Relaxed structures from a DFT study of an O vacancy near the interface of amorphous HfO2 on amorphous Al2O3

They can include metastable forms and reference structures, such as a clean host or a free molecule. Learned potentials proposed many of the starting structures, and made any amorphous part.

A periodic cell (Al52Hf40O157, charge +2), relaxed in HSE06:
249
Lattice="11 0 0 0 11 0 0 0 23.3476" pbc="T T T"
Al 3.372 7.182 0.027
O 0.807 4.541 0.096
Al 7.971 5.798 0.182
Hf 0.135 6.577 0.26
Hf 1.224 9.521 0.354
O 2.432 0.196 0.507
O 9.707 3.063 0.473
O 3.854 5.448 0.457
Hf 4.676 2.496 0.565
Hf 8.217 1.803 0.822
O 7.223 7.281 0.778
Hf 4.558 10.134 0.825
O 1.828 7.609 1.133
O 10.145 8.302 1.145
Hf 8.123 9.011 1.099
O 4.502 7.863 1.282
O 8.729 0.024 1.528
O 6.375 10.014 1.621
O 1.068 1.988 1.68
O 7.573 4.954 1.677
Hf 5.423 5.927 1.88
O 4.416 1.205 1.951
O 5.137 3.846 2.028
O 10.27 5.71 1.985
Hf 0.111 3.813 2.146
O 0.999 9.827 2.385
O 3.538 9.978 2.522
O 7.063 1.783 2.564
Hf 2.389 0.723 2.763
O 1.669 4.438 3.039
Hf 2.961 8.069 3.02
Hf 10.731 8.295 3.16
O 8.406 9.045 3.151
O 3.935 6.327 3.285
Hf 7.394 10.933 3.398
O 9.593 3.51 3.542
Hf 8.45 5.262 3.459
O 6.605 6.465 3.526
Hf 5.347 2.687 3.737
O 1.271 7.181 3.675
O 3.536 1.836 4.122
O 9.454 6.981 4.186
O 1.3 0.862 4.442
O 7.118 3.946 4.38
O 8.998 0.557 4.472
O 4.523 4.282 4.627
Hf 2.608 5.225 4.601
Hf 7.471 7.963 4.737
O 6.345 9.75 4.68
O 3.258 8.633 4.877
O 10.801 9.142 4.964
O 6.513 1.518 5.102
Hf 8.451 2.492 5.072
Hf 10.809 0.092 5.487
O 1.936 3.557 5.563
Hf 5.713 5.596 5.667
O 7.767 6.039 5.717
O 5.795 7.619 5.894
Hf 4.645 9.3 6.034
O 4.197 0.281 6.086
Hf 2.653 1.655 6.091
O 10.055 5.09 6.128
O 1.316 6.072 6.057
Hf 10.512 7.197 6.12
O 10.299 2.065 6.169
O 8.594 8.62 6.215
O 3.803 5.948 6.436
O 1.427 0.026 6.831
O 8.114 3.157 6.914
O 4.379 2.813 6.988
Hf 0.655 4.143 7.012
Hf 5.665 1.226 7.211
O 0.907 8.207 7.332
O 9.916 10.611 7.401
O 7.747 0.806 7.502
O 6.281 5.021 7.521
Hf 8.43 5.096 7.488
Hf 7.937 9.824 7.601
Hf 2.544 6.962 7.682
O 5.897 10.113 7.682
O 1.612 2.435 7.808
O 3.683 8.71 7.833
O 9.558 6.928 7.865
Hf 9.446 1.784 8.08
O 10.074 3.797 8.405
O 1.495 5.342 8.418
Hf 0.656 9.942 8.374
Hf 4.897 4.025 8.639
O 3.878 0.782 8.671
O 6.011 2.339 8.932
O 4.11 5.883 9.313
O 10.998 0.803 9.361
O 8.382 9.223 9.393
Hf 4.263 9.92 9.438
O 8.384 5.456 9.535
Hf 2.202 1.663 9.602
O 3.188 3.511 9.661
O 2.128 10.328 9.759
Hf 9.429 7.316 9.877
O 10.995 8.667 9.914
O 8.881 2.156 9.982
O 2.259 7.301 9.957
O 5.757 8.444 10.026
Hf 2.188 5.212 10.303
O 5.832 10.918 10.438
O 0.805 3.728 10.518
Hf 9.592 4.029 10.503
O 5.602 3.966 10.76
Hf 5.57 1.863 10.866
Hf 4.501 7.133 10.885
O 10.535 6.013 10.993
Hf 7.226 9.566 11.08
O 3.678 1.502 11.223
Hf 10.16 0.82 11.289
O 3.621 8.948 11.294
Hf 1.501 8.882 11.365
O 8.372 7.832 11.505
O 1.26 1.393 11.569
O 8.213 0.25 11.75
O 8.227 4.391 12.012
Al 6.514 4.755 11.984
O 6.128 6.488 12.03
O 10.157 2.676 12.107
O 3.209 5.938 12.055
O 10.943 10.086 12.105
Al 0.867 3.111 12.18
Al 2.713 1.147 12.694
O 6.435 2.029 12.69
Al 10.735 6.227 12.755
O 1.093 7.42 12.826
O 0.645 4.721 13.024
Al 7.486 7.294 12.99
O 6.86 9.052 13.024
O 2.083 10.405 13.219
Al 8.066 1.276 13.317
O 2.217 2.847 13.342
O 4.245 0.552 13.543
O 9.056 6.251 13.549
O 9.773 0.704 13.655
Al 2.684 6.605 13.658
O 6.523 4.548 13.774
Al 8.322 4.495 13.908
Al 0.275 10.627 13.871
Al 5.583 1.462 14.15
O 3.48 8.139 14.17
Al 3.554 9.978 14.224
O 8.56 2.77 14.288
O 6.977 0.413 14.533
Al 1.439 4.042 14.579
O 4.269 5.833 14.631
Al 6.811 9.637 14.695
O 6.752 7.299 14.78
O 0.81 1.173 14.867
Al 10.161 2.061 14.866
Al 5.327 4.505 15.01
O 1.734 5.814 15.024
Al 4.912 7.486 15.156
O 10.755 9.617 15.214
O 10.764 3.77 15.263
O 5.122 9.495 15.28
O 5.131 2.693 15.373
O 3.103 10.925 15.699
O 8.313 5.192 15.812
O 8.155 9.157 15.754
O 2.308 3.213 15.934
Al 2.135 1.375 15.988
Al 8.17 7.255 15.977
O 9.944 7.03 16.233
O 9.626 1.202 16.314
Al 10.043 4.962 16.416
Al 10.92 8.486 16.515
Al 9.18 10.459 16.472
O 5.833 4.789 16.712
Al 1.733 6.177 16.728
O 4.776 7.224 16.92
Al 4.289 10.366 16.908
O 1.5 7.872 17.147
Al 5.384 2.463 17.19
Al 7.54 4.479 17.319
O 7.08 2.751 17.447
O 0.389 5.345 17.5
O 7.934 0.135 17.649
Al 8.582 1.832 17.556
O 9.318 3.807 17.65
O 2.94 5.299 17.615
O 5.169 0.792 17.654
O 2.549 1.597 17.698
Al 2.568 3.426 17.676
Al 4.651 5.633 17.726
O 7.494 7.14 17.675
O 10.316 9.756 17.68
O 5.461 9.46 17.821
O 2.904 10.063 18.072
Al 5.936 7.87 18.228
O 4.328 3.457 18.338
Al 2.147 8.633 18.635
Al 6.548 10.637 18.576
O 1.438 3.54 19.074
O 7.773 4.97 19.09
Al 2.879 0.491 19.152
O 9.155 1.943 19.212
Al 0.475 5.015 19.231
O 5.323 6.349 19.217
Al 10.799 10.45 19.249
Al 8.147 6.7 19.315
Al 8.979 3.706 19.54
O 7.028 9.075 19.49
O 1.06 0.648 19.601
O 9.745 7.099 19.646
O 0.787 9.056 19.675
O 1.229 6.408 19.934
O 3.201 7.943 19.852
Al 4.01 3.444 20.119
O 6.639 0.668 20.179
O 3.129 1.948 20.315
Al 1.321 2.247 20.285
O 10.386 4.323 20.444
O 3.96 10.514 20.377
O 9.522 10.729 20.416
Al 0.086 7.681 20.503
Al 8.336 1.23 20.609
O 5.518 4.005 20.758
Al 2.811 6.411 20.759
O 7.239 7.006 20.838
O 3.045 4.643 20.988
Al 5.78 5.965 20.993
O 8.251 3.083 21.101
Al 7.218 8.722 21.185
Al 4.044 8.842 21.151
Al 5.36 0.099 21.259
O 4.418 6.983 21.684
Al 6.82 3.654 21.839
O 5.684 9.393 21.843
O 0.582 2.45 21.873
O 0.172 8.171 22.201
Al 9.596 10.545 22.156
Al 10.39 3.885 22.318
O 8.446 0.872 22.361
O 2.021 6.386 22.383
O 8.428 9.219 22.391
O 6.666 5.254 22.486
O 9.532 5.574 22.705
O 3.146 8.99 22.733
O 4.95 0.709 22.813
Al 2.559 4.625 22.831
O 0.101 10.989 22.911
O 2.879 2.87 23.14
O 6.588 2.651 23.219
Al 1.374 1.582 23.302

A periodic cell (Al52Hf40O157, charge +1, net moment 1 μB), relaxed in HSE06:
249
Lattice="11 0 0 0 11 0 0 0 23.3476" pbc="T T T"
O 6.62 2.643 -0.001
O 0.778 4.461 0.116
Al 7.904 5.718 0.133
Hf 0.12 6.5 0.231
Hf 1.194 9.425 0.336
O 3.8 5.274 0.43
O 2.368 0.111 0.468
Hf 4.609 2.509 0.455
O 9.67 3.062 0.559
Hf 4.53 10.144 0.725
O 7.22 7.218 0.763
Hf 8.188 1.805 0.873
O 1.77 7.492 1.146
O 10.133 8.241 1.113
Hf 8.104 8.942 1.058
O 4.477 7.678 1.272
O 8.677 10.97 1.512
O 1 1.893 1.645
O 6.337 9.938 1.564
O 7.576 4.909 1.676
O 4.366 1.143 1.859
Hf 5.418 5.83 1.858
O 5.114 3.774 2.034
O 10.317 5.687 2.025
Hf 0.12 3.739 2.163
O 0.994 9.72 2.372
O 3.528 9.898 2.437
Hf 2.374 0.643 2.693
O 7.085 1.732 2.667
O 1.696 4.337 3.042
Hf 3.001 7.993 2.968
Hf 10.781 8.127 3.108
O 8.373 8.963 3.115
O 3.965 6.252 3.317
Hf 7.395 10.834 3.337
Hf 8.444 5.211 3.448
O 6.599 6.408 3.523
O 9.581 3.457 3.552
Hf 5.311 2.625 3.718
O 1.343 7.065 3.697
O 3.518 1.748 4.089
O 9.453 6.929 4.191
O 1.272 0.805 4.397
O 7.108 3.918 4.383
O 8.95 0.474 4.486
O 4.505 4.205 4.645
Hf 2.596 5.199 4.582
Hf 7.467 7.915 4.724
O 6.336 9.715 4.666
O 3.292 8.62 4.82
O 10.818 9.054 4.903
Hf 8.407 2.428 5.058
O 6.451 1.54 5.199
Hf 10.789 0.016 5.436
O 1.917 3.523 5.562
Hf 5.71 5.551 5.628
O 7.766 6.01 5.717
O 5.789 7.582 5.883
Hf 2.616 1.612 6.044
Hf 4.65 9.276 6.007
O 4.169 0.255 6.115
O 10.278 1.994 6.14
O 10.069 5.082 6.146
O 1.322 6.05 6.073
Hf 10.511 7.181 6.118
O 8.591 8.608 6.19
O 3.807 5.907 6.436
O 1.414 10.993 6.794
O 8.142 3.139 6.905
O 4.342 2.793 7.013
Hf 0.668 4.132 7.02
Hf 5.654 1.222 7.203
O 0.911 8.19 7.332
O 9.923 10.574 7.39
O 7.75 0.792 7.526
O 6.282 4.99 7.499
Hf 8.43 5.075 7.477
Hf 7.937 9.81 7.585
Hf 2.555 6.939 7.668
O 5.897 10.097 7.676
O 1.605 2.399 7.813
O 3.687 8.691 7.823
O 9.547 6.931 7.864
Hf 9.46 1.767 8.059
O 10.092 3.78 8.405
O 1.509 5.327 8.427
Hf 0.665 9.932 8.354
Hf 4.889 4.016 8.613
O 3.893 0.775 8.708
O 6.014 2.349 8.931
O 4.117 5.885 9.306
O 0.011 0.784 9.361
O 8.384 9.224 9.385
Hf 4.281 9.907 9.421
O 8.394 5.447 9.532
Hf 2.228 1.655 9.605
O 3.188 3.509 9.673
O 2.137 10.317 9.75
Hf 9.426 7.316 9.871
O 10.993 8.674 9.918
O 8.903 2.153 9.98
O 2.249 7.296 9.955
O 5.777 8.448 10.027
Hf 2.201 5.217 10.307
O 5.844 10.927 10.445
Hf 9.603 4.025 10.501
O 0.8 3.767 10.556
O 5.616 3.98 10.771
Hf 5.589 1.881 10.87
Hf 4.524 7.13 10.873
O 10.535 6.035 11.004
Hf 7.244 9.593 11.075
Hf 10.197 0.824 11.278
O 3.703 1.526 11.252
Hf 1.51 8.875 11.341
O 3.627 8.94 11.276
O 8.376 7.854 11.502
O 1.287 1.423 11.581
O 8.257 0.256 11.767
O 8.259 4.415 12.025
Al 6.541 4.762 11.991
O 6.144 6.498 12.022
O 10.163 2.67 12.109
O 3.225 5.957 12.056
O 10.991 10.112 12.132
Al 0.868 3.135 12.213
Al 2.747 1.192 12.728
O 6.475 2.059 12.689
Al 10.746 6.25 12.76
O 1.114 7.438 12.829
Al 7.488 7.319 12.978
O 6.861 9.087 13.023
O 0.619 4.734 13.076
Al 8.113 1.316 13.312
O 2.114 10.484 13.294
O 2.218 2.879 13.379
O 4.293 0.605 13.583
O 9.067 6.298 13.559
O 9.802 0.735 13.707
Al 2.729 6.646 13.653
O 6.56 4.592 13.785
Al 8.352 4.529 13.933
Al 0.316 10.692 13.896
Al 5.636 1.522 14.18
O 3.512 8.2 14.171
O 8.594 2.803 14.293
Al 3.586 10.048 14.29
O 7.025 0.461 14.539
Al 1.454 4.083 14.635
O 4.326 5.881 14.608
Al 6.82 9.698 14.686
O 6.775 7.33 14.757
O 0.821 1.229 14.941
Al 10.181 2.119 14.907
Al 5.38 4.565 15.038
O 1.815 5.858 15.021
Al 4.936 7.533 15.142
O 10.743 9.701 15.25
O 10.771 3.82 15.332
O 5.159 9.534 15.343
O 5.238 2.766 15.401
O 3.144 0.017 15.751
O 8.364 5.193 15.811
O 8.151 9.221 15.766
Al 8.199 7.318 15.914
O 2.33 3.271 15.998
Al 2.148 1.447 16.07
O 9.961 7.107 16.175
O 9.644 1.287 16.379
Al 10.097 5.127 16.41
Al 9.262 10.495 16.428
Al 10.969 8.524 16.518
Al 1.871 6.27 16.724
O 5.858 4.811 16.766
O 4.774 7.237 16.886
Al 4.296 10.495 17.002
O 1.567 7.97 17.12
Al 5.508 2.599 17.239
Al 7.582 4.777 17.422
O 0.492 5.5 17.389
O 5.369 0.86 17.522
O 7.263 2.926 17.615
O 7.484 7.058 17.555
O 8.03 0.14 17.731
Al 8.613 1.8 17.665
O 2.963 5.364 17.715
O 10.319 9.76 17.683
O 2.502 1.654 17.794
Al 2.495 3.49 17.779
Al 4.674 5.646 17.814
O 9.473 4.294 17.958
O 5.374 9.506 18.005
Al 5.936 7.887 18.133
O 2.866 10.172 18.112
O 4.315 3.501 18.33
Al 6.606 10.618 18.568
Al 2.156 8.707 18.662
O 1.125 3.527 18.981
Al 0.086 5.063 19.069
O 7.635 5.178 19.205
O 5.372 6.543 19.198
Al 2.697 0.567 19.273
O 9.365 2.048 19.296
Al 10.739 10.418 19.278
Al 8.053 6.945 19.366
O 7.261 8.865 19.357
O 0.878 0.755 19.62
Al 8.707 3.847 19.646
O 9.758 6.913 19.556
O 0.725 9.022 19.674
O 3.075 7.812 19.838
Al 0.223 2.396 20.041
O 1.092 6.23 19.957
O 6.568 0.486 20.159
O 3.878 1.661 20.209
Al 4.144 3.376 20.18
O 9.418 10.736 20.39
O 10.246 4.134 20.533
O 5.541 4.319 20.503
Al 0.067 7.584 20.466
O 3.482 10.367 20.531
Al 8.189 1.224 20.621
Al 2.705 6.245 20.699
O 7.784 2.97 20.884
O 2.968 4.471 20.935
Al 4.899 0.337 21.045
Al 5.803 6.036 20.985
O 7.256 7.084 21.01
Al 3.907 8.744 21.159
Al 7.104 8.827 21.151
O 5.521 9.417 21.632
O 4.334 6.901 21.666
Al 6.435 3.565 21.838
O 0.354 2.357 21.851
Al 9.53 10.588 22.149
O 0.132 8.064 22.163
O 8.496 0.984 22.354
Al 10.373 3.833 22.422
O 1.981 6.264 22.362
O 8.324 9.306 22.372
O 6.548 5.186 22.524
O 9.493 5.494 22.719
O 4.897 0.681 22.761
Al 2.509 4.484 22.761
O 3.098 8.862 22.799
O 0.071 10.894 22.874
O 2.726 2.728 23.089
Al 1.288 1.491 23.225
Al 3.352 7.031 23.344

A periodic cell (Al52Hf40O157), relaxed in HSE06:
249
Lattice="11 0 0 0 11 0 0 0 23.3476" pbc="T T T"
Al 3.277 7.196 0.041
O 0.716 4.555 0.179
Hf 0.005 6.593 0.244
Hf 1.158 9.529 0.344
Hf 4.692 2.418 0.444
O 2.376 0.192 0.521
O 9.679 3.081 0.499
O 3.726 5.498 0.568
O 7.097 7.273 0.628
Hf 8.19 1.833 0.802
Hf 4.483 10.091 0.916
Hf 8.036 8.967 1.07
O 1.713 7.647 1.18
O 10.028 8.259 1.151
O 4.406 7.87 1.326
O 8.607 10.988 1.481
O 7.456 5.003 1.586
O 0.967 1.961 1.712
O 6.297 9.915 1.715
O 4.381 1.151 1.943
Hf 5.351 5.888 1.862
O 5.067 3.804 1.974
O 10.157 5.668 2.024
Hf 0.06 3.807 2.165
O 0.85 9.892 2.351
O 7.059 1.778 2.606
O 3.412 9.96 2.594
Hf 2.351 0.749 2.752
O 1.624 4.447 3.062
Hf 2.886 8.033 3.054
Hf 10.649 8.362 3.146
O 8.396 9.037 3.146
Hf 8.415 5.284 3.329
O 3.894 6.314 3.327
Hf 7.382 10.91 3.364
O 9.529 3.507 3.534
O 6.587 6.479 3.499
Hf 5.31 2.666 3.674
O 1.167 7.23 3.712
O 3.506 1.839 4.12
O 9.405 6.985 4.186
O 7.081 3.974 4.342
O 8.963 0.573 4.476
O 1.28 0.868 4.455
O 4.51 4.253 4.617
Hf 2.61 5.18 4.615
Hf 7.456 7.948 4.739
O 6.338 9.757 4.694
O 3.225 8.588 4.922
O 10.743 9.174 4.975
O 6.46 1.566 5.145
Hf 8.391 2.518 5.054
Hf 10.773 0.12 5.487
O 1.913 3.529 5.572
Hf 5.713 5.571 5.653
O 7.743 6.054 5.748
O 5.759 7.6 5.868
O 1.323 6.064 6.05
Hf 4.64 9.295 6.017
O 4.179 0.278 6.091
Hf 2.632 1.64 6.09
O 10.06 5.099 6.137
Hf 10.526 7.191 6.082
O 10.282 2.085 6.175
O 8.561 8.627 6.226
O 3.806 5.898 6.457
O 1.413 0.029 6.828
O 8.113 3.182 6.911
O 4.356 2.821 7.003
Hf 0.643 4.134 7.018
Hf 5.654 1.243 7.194
O 0.912 8.217 7.311
O 9.906 10.634 7.412
O 7.733 0.827 7.509
O 6.279 5.018 7.523
Hf 8.43 5.119 7.484
Hf 7.93 9.842 7.599
Hf 2.542 6.967 7.663
O 5.889 10.119 7.676
O 1.612 2.428 7.828
O 3.699 8.701 7.831
O 9.585 6.939 7.853
Hf 9.431 1.804 8.085
O 10.08 3.804 8.42
O 1.513 5.33 8.398
Hf 0.652 9.948 8.367
Hf 4.893 4.033 8.631
O 3.891 0.788 8.685
O 6.014 2.36 8.926
O 4.135 5.895 9.314
O 0.01 0.815 9.37
O 8.398 9.231 9.381
Hf 4.291 9.916 9.42
O 8.396 5.476 9.535
Hf 2.226 1.657 9.616
O 3.196 3.512 9.675
O 2.135 10.336 9.743
O 2.225 7.302 9.91
Hf 9.438 7.324 9.869
O -0.001 8.683 9.916
O 8.885 2.173 9.995
O 5.796 8.448 10.016
Hf 2.201 5.229 10.287
O 5.864 10.933 10.428
Hf 9.598 4.047 10.527
O 0.803 3.792 10.574
O 5.626 3.976 10.792
Hf 5.596 1.883 10.863
Hf 4.556 7.125 10.879
O 10.529 6.039 11.017
Hf 7.258 9.591 11.076
O 3.713 1.508 11.248
O 3.639 8.939 11.224
Hf 10.213 0.836 11.3
Hf 1.526 8.869 11.347
O 8.383 7.852 11.495
O 1.294 1.443 11.587
O 8.273 0.249 11.766
O 8.26 4.422 12.047
O 3.209 5.945 11.998
O 6.155 6.473 12.024
O 10.178 2.692 12.111
Al 6.53 4.729 12.06
O 0.003 10.104 12.107
Al 0.881 3.17 12.241
Al 2.745 1.195 12.731
O 6.497 2.054 12.668
Al 10.751 6.252 12.777
O 1.118 7.428 12.826
Al 7.498 7.301 12.975
O 6.845 9.063 12.997
O 0.647 4.758 13.123
O 2.134 10.452 13.232
Al 8.142 1.305 13.322
O 2.237 2.883 13.383
O 4.276 0.603 13.6
O 9.075 6.314 13.567
Al 2.737 6.578 13.627
O 9.846 0.72 13.676
O 6.591 4.562 13.85
Al 0.347 10.65 13.883
Al 8.38 4.518 13.976
O 3.541 8.172 13.979
Al 5.646 1.508 14.142
Al 3.594 10.001 14.248
O 8.643 2.782 14.288
O 4.378 5.826 14.445
O 7.029 0.436 14.505
Al 1.522 4.063 14.709
O 6.756 7.288 14.735
Al 6.837 9.668 14.664
O 0.869 1.171 14.913
Al 10.23 2.094 14.918
Al 4.886 7.489 14.995
Al 5.387 4.572 15.12
O 1.963 5.81 15.084
O 10.82 9.608 15.213
O 5.174 9.466 15.28
O 5.255 2.735 15.357
O 10.831 3.784 15.361
O 8.229 9.156 15.628
O 8.442 5.175 15.801
O 3.123 10.84 15.762
Al 8.21 7.277 15.887
O 2.403 3.17 16.016
Al 2.193 1.338 16.058
O 9.978 7.057 16.224
O 9.659 1.19 16.325
Al 9.327 10.395 16.365
Al 10.25 5.163 16.459
Al 0.051 8.434 16.512
O 4.251 7.288 16.644
O 5.859 4.936 16.831
Al 2.299 6.227 16.825
Al 4.336 10.255 16.983
Al 5.559 2.296 17.106
O 1.609 7.887 17.156
O 7.271 2.836 17.305
Al 7.601 4.658 17.308
O 5.411 0.606 17.422
O 0.74 5.464 17.367
O 7.338 7.153 17.463
Al 8.531 1.648 17.559
O 10.384 9.711 17.637
O 8.026 10.971 17.61
O 2.52 1.508 17.77
Al 2.645 3.345 17.814
Al 5.575 7.54 17.768
O 9.613 4.376 17.979
O 3.182 5.159 17.952
O 5.466 9.251 17.981
O 4.478 3.135 18.185
O 2.943 10.04 18.171
Al 4.894 4.887 18.442
Al 6.745 10.309 18.589
Al 2.098 8.636 18.677
O 1.241 3.486 18.994
Al 0.188 4.939 19.024
O 7.582 5.112 19.049
O 9.09 2.054 19.144
O 5.318 6.529 19.149
Al 2.744 0.472 19.246
Al 7.933 7.004 19.242
Al 10.725 10.389 19.248
O 9.622 7.023 19.538
O 7.516 8.918 19.475
O 0.932 0.614 19.622
Al 8.771 3.839 19.596
O 0.685 8.984 19.686
O 3.017 7.853 19.927
O 1.019 6.222 19.995
O 6.634 0.432 20.103
O 2.91 1.959 20.338
Al 1.124 2.276 20.254
O 5.233 4.399 20.254
O 9.45 10.791 20.373
Al 8.218 1.281 20.523
Al 10.947 7.572 20.455
O 3.795 10.527 20.486
O 10.22 4.217 20.559
O 7.72 3.026 20.827
Al 2.601 6.287 20.794
Al 3.969 3.221 20.9
Al 5.689 6.076 20.944
O 7.213 6.995 20.97
Al 3.944 8.784 21.144
Al 5.295 0.066 21.229
O 2.847 4.545 21.221
Al 7.237 8.721 21.182
O 5.635 9.313 21.63
Al 6.312 3.5 21.698
O 4.285 6.952 21.709
O 0.522 2.441 21.922
Al 9.531 10.633 22.113
O 0.029 8.123 22.169
O 8.467 1.018 22.294
Al 10.377 3.89 22.35
O 6.395 5.13 22.385
O 8.358 9.328 22.416
O 1.898 6.406 22.46
O 9.424 5.563 22.728
O 3.093 8.989 22.771
O 5.047 0.536 22.887
O 0.039 10.982 22.903
Al 2.454 4.625 22.988
Al 1.319 1.588 23.324
O 6.639 2.699 23.296
O 2.776 2.853 23.292
Al 7.758 5.75 23.329

A periodic cell (Al52Hf40O157, charge -1, net moment 1 μB), relaxed in HSE06:
249
Lattice="11 0 0 0 11 0 0 0 23.3476" pbc="T T T"
Al 3.274 7.208 0.062
O 0.713 4.573 0.17
Hf 10.991 6.613 0.26
Hf 1.149 9.552 0.346
Hf 4.686 2.432 0.437
O 2.361 0.207 0.492
O 9.684 3.09 0.492
O 3.721 5.502 0.573
O 7.072 7.287 0.603
Hf 8.197 1.837 0.807
Hf 4.465 10.105 0.94
Hf 7.999 8.989 1.101
O 1.7 7.67 1.187
O 9.997 8.259 1.155
O 4.391 7.86 1.359
O 8.577 10.982 1.445
O 7.445 5.018 1.574
O 0.962 1.983 1.693
O 6.256 9.91 1.754
O 4.337 1.153 1.907
Hf 5.349 5.865 1.884
O 5.058 3.79 1.971
O 10.151 5.663 2.003
Hf 0.072 3.823 2.166
O 0.764 9.976 2.312
O 7.143 1.859 2.61
O 3.326 9.942 2.573
Hf 2.315 0.752 2.742
O 1.634 4.471 3.068
Hf 2.879 8.004 3.084
Hf 10.598 8.459 3.15
O 8.345 9.027 3.161
Hf 8.427 5.293 3.311
O 3.898 6.282 3.36
Hf 7.288 10.963 3.423
O 9.562 3.531 3.534
O 6.596 6.478 3.511
Hf 5.341 2.522 3.627
O 1.112 7.337 3.72
O 3.481 1.795 4.109
O 9.421 6.988 4.176
O 7.114 3.999 4.341
O 1.258 0.869 4.449
O 8.968 0.626 4.509
O 4.547 4.163 4.634
Hf 2.689 5.071 4.641
Hf 7.492 7.937 4.778
O 3.279 8.594 4.923
O 10.712 9.22 4.992
O 6.495 9.782 4.957
Hf 8.416 2.555 5.06
O 6.509 1.628 5.225
Hf 10.745 0.156 5.483
O 1.902 3.467 5.569
Hf 5.756 5.518 5.616
O 7.774 6.04 5.76
O 5.759 7.555 5.851
O 1.369 6.029 6.021
O 4.207 0.263 6.108
Hf 2.642 1.599 6.082
O 10.08 5.071 6.114
Hf 10.562 7.165 6.051
Hf 4.685 9.276 6.055
O 10.324 2.123 6.216
O 8.636 8.529 6.287
O 3.841 5.824 6.473
O 1.425 0.018 6.822
O 8.144 3.175 6.944
O 4.34 2.8 7.016
Hf 0.641 4.097 7.008
Hf 5.674 1.249 7.191
O 0.945 8.201 7.285
O 9.902 10.64 7.407
O 6.301 4.995 7.511
Hf 8.455 5.111 7.487
Hf 7.921 9.833 7.546
O 7.734 0.821 7.557
Hf 2.564 6.931 7.64
O 5.88 10.118 7.741
O 1.629 2.41 7.84
O 3.72 8.669 7.843
O 9.679 6.865 7.863
Hf 9.43 1.802 8.096
Hf 0.655 9.932 8.336
O 10.097 3.811 8.441
O 1.534 5.305 8.383
Hf 4.881 4.04 8.592
O 3.9 0.788 8.721
O 6.012 2.379 8.922
O 4.131 5.899 9.303
O 8.371 9.198 9.33
O 0.014 0.802 9.373
Hf 4.303 9.912 9.422
O 8.386 5.477 9.54
Hf 2.231 1.646 9.616
O 3.205 3.504 9.686
O 2.131 10.315 9.729
Hf 9.44 7.318 9.846
O 2.206 7.288 9.91
O 10.989 8.683 9.897
O 8.896 2.177 10.009
O 5.798 8.443 10.032
Hf 2.204 5.221 10.276
Hf 9.601 4.053 10.527
O 5.854 10.934 10.465
O 0.801 3.799 10.584
Hf 5.573 1.898 10.847
O 5.619 3.988 10.798
Hf 4.555 7.117 10.876
O 10.524 6.045 11.018
Hf 7.267 9.591 11.053
O 3.631 8.923 11.222
Hf 10.223 0.837 11.293
O 3.701 1.513 11.267
Hf 1.521 8.856 11.318
O 8.39 7.859 11.486
O 1.288 1.445 11.596
O 8.287 0.242 11.756
O 3.207 5.943 11.998
O 6.157 6.478 12.025
O 10.176 2.694 12.119
O 8.262 4.429 12.052
Al 6.532 4.734 12.055
O 0.006 10.098 12.102
Al 0.877 3.174 12.245
Al 2.738 1.199 12.742
O 6.497 2.051 12.652
Al 10.748 6.258 12.773
O 1.117 7.429 12.827
Al 7.502 7.312 12.962
O 6.851 9.07 12.984
O 0.636 4.762 13.131
O 2.131 10.461 13.24
Al 8.142 1.305 13.304
O 2.23 2.89 13.39
O 4.269 0.61 13.615
O 9.072 6.326 13.568
Al 2.729 6.585 13.622
O 9.843 0.716 13.677
O 6.59 4.567 13.847
Al 0.346 10.646 13.876
Al 8.378 4.519 13.969
O 3.535 8.176 13.983
Al 5.649 1.514 14.129
O 8.638 2.782 14.283
Al 3.588 10.005 14.251
O 4.374 5.833 14.445
O 7.03 0.44 14.493
Al 1.515 4.066 14.71
O 6.753 7.296 14.728
Al 6.836 9.671 14.652
O 0.863 1.172 14.914
Al 10.224 2.093 14.912
Al 4.883 7.495 14.993
Al 5.385 4.58 15.113
O 1.959 5.813 15.085
O 10.82 9.609 15.212
O 5.256 2.745 15.341
O 5.174 9.471 15.274
O 10.825 3.784 15.364
O 8.228 9.16 15.62
O 8.438 5.18 15.793
O 3.111 10.832 15.768
Al 8.208 7.28 15.876
O 2.395 3.17 16.017
Al 2.188 1.337 16.06
O 9.975 7.061 16.221
O 9.652 1.191 16.321
Al 9.326 10.397 16.358
Al 10.243 5.164 16.457
Al 0.048 8.437 16.513
O 4.256 7.3 16.643
O 5.858 4.94 16.824
Al 2.286 6.229 16.826
Al 4.339 10.259 16.981
Al 5.553 2.302 17.089
O 1.608 7.892 17.156
O 7.268 2.837 17.297
Al 7.6 4.658 17.302
O 5.399 0.617 17.392
O 0.727 5.473 17.369
O 7.342 7.157 17.457
Al 8.524 1.646 17.555
O 10.382 9.716 17.635
O 8.022 10.968 17.606
O 2.508 1.509 17.771
Al 2.639 3.347 17.814
Al 5.579 7.546 17.766
O 3.175 5.163 17.944
O 9.599 4.374 17.969
O 5.476 9.259 17.982
O 4.472 3.141 18.163
O 2.947 10.042 18.176
Al 4.887 4.889 18.437
Al 6.766 10.291 18.604
Al 2.098 8.64 18.68
O 1.227 3.496 18.988
Al 0.175 4.955 19.031
O 7.575 5.112 19.041
O 9.095 2.051 19.137
O 5.315 6.532 19.143
Al 2.744 0.477 19.25
Al 7.939 6.996 19.239
Al 10.721 10.39 19.251
O 9.633 7 19.523
O 7.535 8.904 19.478
O 0.93 0.616 19.623
Al 8.763 3.837 19.588
O 0.679 8.982 19.68
O 3.016 7.863 19.93
O 1.022 6.228 20
O 6.633 0.426 20.093
Al 1.118 2.283 20.247
O 5.215 4.4 20.243
O 2.905 1.975 20.326
O 9.442 10.781 20.369
Al 8.218 1.278 20.517
Al 10.942 7.572 20.458
O 3.79 10.537 20.492
O 10.204 4.227 20.552
O 7.699 3.02 20.797
Al 2.602 6.302 20.807
Al 3.956 3.232 20.919
Al 5.684 6.072 20.939
O 7.215 6.983 20.961
Al 5.299 0.06 21.232
O 2.837 4.559 21.22
Al 7.243 8.707 21.19
Al 3.944 8.788 21.152
O 5.638 9.305 21.599
Al 6.311 3.492 21.697
O 4.285 6.952 21.707
O 0.515 2.458 21.908
Al 9.511 10.631 22.119
O 0.014 8.131 22.165
O 8.471 1.032 22.275
Al 10.371 3.909 22.352
O 6.396 5.123 22.368
O 8.344 9.327 22.422
O 1.899 6.427 22.468
O 9.416 5.577 22.721
O 3.107 8.993 22.78
O 5.054 0.528 22.888
O 0.032 10.99 22.876
Al 2.448 4.641 22.988
Al 1.31 1.603 23.309
O 6.64 2.689 23.285
O 2.77 2.866 23.267
Al 7.746 5.77 23.319
